Relaxed structures: Ag3In with Fe on 2 of 15 Ag sites and Sb on 1 of 5 In sites

The cell and atoms relaxed within their starting symmetry. The learned potential PET-MAD chose the sites of any additives.

The crystal (Ag13Fe2In4Sb), relaxed in r2SCAN:
{"group": "Cm", "cell": {"a": 17.528, "b": 5.853, "c": 7.274, "beta": 104.43}, "sites": [["Ag", "2a", 0.0015, 0.5, 0.9835], ["Ag", "2a", 0.0975, 0, 0.4093], ["Ag", "2a", 0.1978, 0.5, 0.8181], ["Ag", "2a", 0.2993, 0, 0.2016], ["Ag", "2a", 0.4057, 0.5, 0.5895], ["Ag", "4b", 0.1491, 0.2489, 0.112], ["Ag", "4b", 0.2537, 0.2483, 0.5079], ["Ag", "4b", 0.3478, 0.2484, 0.8931], ["Ag", "4b", 0.4488, 0.2524, 0.2794], ["Fe", "4b", 0.0506, 0.2488, 0.7021], ["In", "2a", 0.0012, 0, 0.978], ["In", "2a", 0.1933, 0, 0.8037], ["In", "2a", 0.3002, 0.5, 0.2018], ["In", "2a", 0.4075, 0, 0.5944], ["Sb", "2a", 0.0961, 0.5, 0.431]]}
